Relaxed structures from a DFT study of the ligand transfer Cl* + CF3COOH → CF3COO* + HCl, which hands CF3COO to a top Ni atom (originally bonded to 5 Cl) on NiCl2(10-14)

They can include metastable forms and reference structures, such as a clean host or a free molecule. Learned potentials proposed many of the starting structures, and made any amorphous part.

A slab (C2Cl48F3HNi24O2, net moment 48 μB), relaxed in r2SCAN+rVV10 with the first 18 atoms held:
80
Lattice="12.4831 0 0 -4.6805 11.5724 0 0 0 27.5" pbc="T T F"
Cl 9.55 1.821 6
Cl 6.689 3.749 6
Cl 3.828 5.678 6
Cl 0.968 7.607 6
Cl -1.893 9.536 6
Cl 7.73 11.464 6
Cl 4.924 1.132 6.312
Cl 2.064 3.06 6.312
Cl -0.797 4.989 6.312
Cl 8.825 6.918 6.312
Cl 5.965 8.847 6.312
Cl 3.104 10.775 6.312
Ni 7.295 1.563 6.384
Ni 4.435 3.492 6.384
Ni 1.574 5.42 6.384
Ni -1.287 7.349 6.384
Ni 8.336 9.278 6.384
Ni 5.475 11.207 6.384
Cl 2.511 0.643 8.748
Ni 4.863 1.037 8.72
Cl 7.222 1.451 8.701
Cl -0.348 2.572 8.748
Ni 2.003 2.971 8.716
Cl 4.361 3.381 8.699
Cl 9.276 4.5 8.749
Ni -0.857 4.901 8.717
Cl 1.501 5.313 8.701
Cl 6.416 6.428 8.748
Ni 8.768 6.829 8.716
Cl -1.356 7.241 8.701
Ni 5.899 8.755 8.72
Cl 8.261 9.168 8.7
Ni 3.041 10.683 8.728
Cl 5.4 11.095 8.701
Cl 3.548 8.357 8.766
Cl 0.696 10.282 8.765
Ni 2.465 0.576 11.139
Cl 4.813 0.982 11.106
Ni -0.394 2.505 11.138
Cl 1.954 2.904 11.106
Ni 9.234 4.434 11.139
Cl -0.903 4.831 11.106
Ni 6.38 6.363 11.134
Cl 8.724 6.761 11.105
Cl 5.862 8.687 11.108
Cl 3.003 10.62 11.124
Cl 0.103 0.168 11.161
Cl 9.733 2.092 11.161
Cl 6.878 4.019 11.164
Cl 4.023 5.946 11.153
Cl 1.158 7.892 11.246
Ni 3.504 8.29 11.164
Cl -1.718 9.816 11.156
Ni 0.647 10.22 11.164
Ni 0.034 0.056 13.477
Ni 9.662 1.985 13.481
Ni 6.818 3.913 13.481
Ni 3.98 5.837 13.46
Cl 6.335 6.272 13.549
Ni -1.793 9.707 13.469
Cl 2.394 0.497 13.551
Cl -0.455 2.42 13.555
Cl 9.182 4.344 13.553
Cl 3.502 8.172 13.573
Cl 0.561 10.184 13.553
Cl 1.677 5.511 13.711
Ni 1.098 7.833 13.657
Cl -1.22 7.508 13.803
Cl 7.411 1.728 13.868
Cl 4.561 3.662 13.883
Cl 8.435 9.446 13.864
Cl 5.582 11.373 13.864
H 1.027 5.676 15.608
O 1.16 8.055 15.701
O 0.807 5.981 16.535
C 0.907 7.273 16.6
C 0.638 7.797 18.028
F 0.886 9.097 18.104
F -0.645 7.58 18.341
F 1.406 7.156 18.912

A slab (C2Cl48F3HNi24O2, net moment 48 μB), relaxed in r2SCAN+rVV10 with the first 18 atoms held:
80
Lattice="12.4831 0 0 -4.6805 11.5724 0 0 0 27.5" pbc="T T F"
Cl 9.55 1.821 6
Cl 6.689 3.749 6
Cl 3.828 5.678 6
Cl 0.968 7.607 6
Cl -1.893 9.536 6
Cl 7.73 11.464 6
Cl 4.924 1.132 6.312
Cl 2.064 3.06 6.312
Cl -0.797 4.989 6.312
Cl 8.825 6.918 6.312
Cl 5.965 8.847 6.312
Cl 3.104 10.775 6.312
Ni 7.295 1.563 6.384
Ni 4.435 3.492 6.384
Ni 1.574 5.42 6.384
Ni -1.287 7.349 6.384
Ni 8.336 9.278 6.384
Ni 5.475 11.207 6.384
Ni 4.861 1.036 8.719
Cl 7.22 1.451 8.7
Ni 2.002 2.972 8.72
Cl 4.359 3.379 8.7
Ni -0.855 4.902 8.722
Cl 1.501 5.314 8.702
Ni 8.768 6.828 8.719
Cl -1.357 7.241 8.702
Ni 5.901 8.753 8.715
Cl 8.261 9.167 8.699
Ni 3.04 10.684 8.719
Cl 5.4 11.094 8.699
Cl 2.509 0.642 8.753
Cl -0.347 2.573 8.754
Cl 9.279 4.5 8.754
Cl 6.416 6.426 8.751
Cl 3.546 8.354 8.759
Cl 0.694 10.278 8.761
Ni 2.465 0.579 11.144
Cl 4.814 0.98 11.103
Ni -0.392 2.508 11.147
Cl 1.954 2.909 11.113
Ni 9.236 4.435 11.145
Cl -0.9 4.834 11.114
Ni 6.376 6.36 11.142
Cl 8.722 6.761 11.111
Ni 3.507 8.297 11.145
Cl 5.865 8.689 11.1
Cl 3.004 10.627 11.111
Cl 0.103 0.168 11.166
Cl 9.734 2.092 11.168
Cl 6.878 4.019 11.164
Cl 4.019 5.955 11.17
Cl -1.71 9.814 11.168
Ni 0.651 10.217 11.157
Cl 1.169 7.89 11.274
Ni 0.034 0.057 13.484
Ni 9.665 1.994 13.488
Ni 6.809 3.906 13.479
Ni 3.965 5.829 13.486
Ni -1.794 9.706 13.479
Cl 2.392 0.494 13.556
Cl -0.457 2.415 13.56
Cl 9.175 4.343 13.557
Cl 6.324 6.262 13.558
Cl 3.557 8.239 13.551
Cl 0.578 10.22 13.554
Ni 1.119 7.847 13.703
Cl 7.415 1.719 13.879
Cl 4.557 3.639 13.851
Cl 1.74 5.603 13.898
Cl -1.193 7.54 13.85
Cl 8.428 9.447 13.865
Cl 5.574 11.373 13.883
H 2.97 9.681 15.198
O 1.216 8.122 15.752
O 2.695 9.803 16.132
C 1.766 8.946 16.455
C 1.39 9.075 17.947
F 0.386 8.265 18.244
F 1.033 10.333 18.223
F 2.445 8.756 18.704

A slab (C2Cl48F3HNi24O2, net moment 48 μB), relaxed in r2SCAN+rVV10 with the first 18 atoms held:
80
Lattice="12.4831 0 0 -4.6805 11.5724 0 0 0 27.5" pbc="T T F"
Cl 9.55 1.821 6
Cl 6.689 3.749 6
Cl 3.828 5.678 6
Cl 0.968 7.607 6
Cl -1.893 9.536 6
Cl 7.73 11.464 6
Cl 4.924 1.132 6.312
Cl 2.064 3.06 6.312
Cl -0.797 4.989 6.312
Cl 8.825 6.918 6.312
Cl 5.965 8.847 6.312
Cl 3.104 10.775 6.312
Ni 7.295 1.563 6.384
Ni 4.435 3.492 6.384
Ni 1.574 5.42 6.384
Ni -1.287 7.349 6.384
Ni 8.336 9.278 6.384
Ni 5.475 11.207 6.384
Ni 4.866 1.048 8.725
Cl 7.223 1.461 8.703
Ni 2.007 2.973 8.723
Cl 4.365 3.386 8.703
Ni -0.859 4.897 8.719
Cl 1.504 5.311 8.7
Cl 6.416 6.422 8.75
Ni 8.767 6.826 8.719
Cl -1.358 7.24 8.7
Ni 5.903 8.757 8.711
Cl 8.264 9.169 8.699
Ni 3.044 10.694 8.72
Cl 5.404 11.103 8.699
Cl 2.516 0.643 8.768
Cl -0.341 2.567 8.762
Cl 9.271 4.497 8.768
Cl 3.548 8.365 8.751
Cl 0.691 10.292 8.765
Cl 4.823 0.985 11.119
Cl 1.967 2.909 11.116
Cl -0.885 4.837 11.102
Ni 6.374 6.367 11.127
Cl 8.725 6.774 11.104
Ni 3.511 8.307 11.142
Cl 5.857 8.711 11.086
Cl 3.002 10.633 11.111
Cl 0.123 0.16 11.203
Ni 2.478 0.584 11.159
Cl 9.752 2.092 11.192
Ni -0.381 2.509 11.154
Ni 9.236 4.438 11.163
Cl 4.007 5.971 11.168
Cl 1.152 7.892 11.185
Cl -1.709 9.811 11.202
Ni 0.654 10.233 11.154
Cl 6.887 4.036 11.29
Ni 0.062 0.082 13.523
Ni 9.696 2.022 13.515
Cl 9.275 4.39 13.542
Ni 3.954 5.891 13.492
Cl 6.304 6.423 13.494
Ni 1.094 7.801 13.503
Ni -1.753 9.729 13.519
Cl 2.429 0.505 13.578
Cl -0.412 2.435 13.568
Cl 3.453 8.245 13.561
Cl 0.607 10.16 13.568
Ni 6.893 4.026 13.709
Cl 4.584 3.74 13.905
Cl 1.7 5.62 13.892
Cl -1.159 7.545 13.933
Cl 5.62 11.397 13.915
Cl 7.473 1.786 13.967
Cl 8.479 9.458 13.996
O 7.003 4.564 15.822
O 8.386 6.303 15.928
H 8.333 7.258 16.103
C 7.243 5.7 16.158
F 4.964 6.282 16.485
C 6.186 6.512 16.95
F 6.44 7.83 16.865
F 6.231 6.16 18.237

A slab (C2Cl47F3Ni24O2, net moment 48 μB), relaxed in r2SCAN+rVV10 with the first 18 atoms held:
78
Lattice="12.4831 0 0 -4.6805 11.5724 0 0 0 27.5" pbc="T T F"
Cl 9.55 1.821 6
Cl 6.689 3.749 6
Cl 3.828 5.678 6
Cl 0.968 7.607 6
Cl -1.893 9.536 6
Cl 7.73 11.464 6
Cl 4.924 1.132 6.312
Cl 2.064 3.06 6.312
Cl -0.797 4.989 6.312
Cl 8.825 6.918 6.312
Cl 5.965 8.847 6.312
Cl 3.104 10.775 6.312
Ni 7.295 1.563 6.384
Ni 4.435 3.492 6.384
Ni 1.574 5.42 6.384
Ni -1.287 7.349 6.384
Ni 8.336 9.278 6.384
Ni 5.475 11.207 6.384
Ni 4.862 1.042 8.723
Cl 7.221 1.456 8.704
Ni 1.998 2.965 8.725
Cl 4.356 3.38 8.702
Ni -0.861 4.891 8.725
Cl 1.496 5.305 8.702
Ni 8.766 6.826 8.72
Cl -1.361 7.233 8.702
Cl 3.56 8.363 8.746
Ni 5.909 8.764 8.715
Cl 8.265 9.171 8.702
Ni 3.05 10.691 8.717
Cl 5.407 11.109 8.702
Cl 2.512 0.639 8.767
Cl -0.353 2.56 8.763
Cl 9.275 4.493 8.765
Cl 6.418 6.434 8.751
Cl 0.702 10.289 8.755
Cl 4.824 0.979 11.114
Cl 1.956 2.897 11.116
Cl -0.905 4.83 11.114
Ni 6.37 6.371 11.141
Cl 8.723 6.765 11.11
Ni 3.51 8.289 11.135
Cl 5.859 8.699 11.106
Cl -1.688 9.812 11.15
Ni 0.659 10.221 11.144
Cl 3.01 10.617 11.11
Cl 0.121 0.147 11.241
Ni 2.484 0.576 11.163
Cl 9.716 2.097 11.242
Ni -0.4 2.492 11.153
Cl 6.869 4.042 11.152
Ni 9.229 4.445 11.162
Cl 4.012 5.958 11.155
Cl 1.158 7.878 11.155
Cl -0.459 2.405 13.513
Ni 6.767 3.922 13.46
Ni 3.935 5.845 13.475
Ni 1.082 7.765 13.473
Cl 3.456 8.209 13.548
Ni -1.764 9.671 13.46
Ni 0.161 0.08 13.604
Cl 2.463 0.481 13.584
Ni 9.64 2.106 13.607
Cl 9.15 4.392 13.584
Cl 6.297 6.281 13.551
Cl 0.599 10.118 13.551
Cl 7.357 1.73 13.745
Cl 8.467 9.393 13.743
Cl 4.519 3.658 13.843
Cl 1.686 5.583 13.849
Cl -1.166 7.487 13.838
O 11.781 0.002 15.363
O 9.892 1.259 15.357
C 10.806 0.586 15.883
C 10.697 0.473 17.427
F 9.446 0.189 17.797
F 6.825 11.112 17.919
F 11.037 1.655 17.967
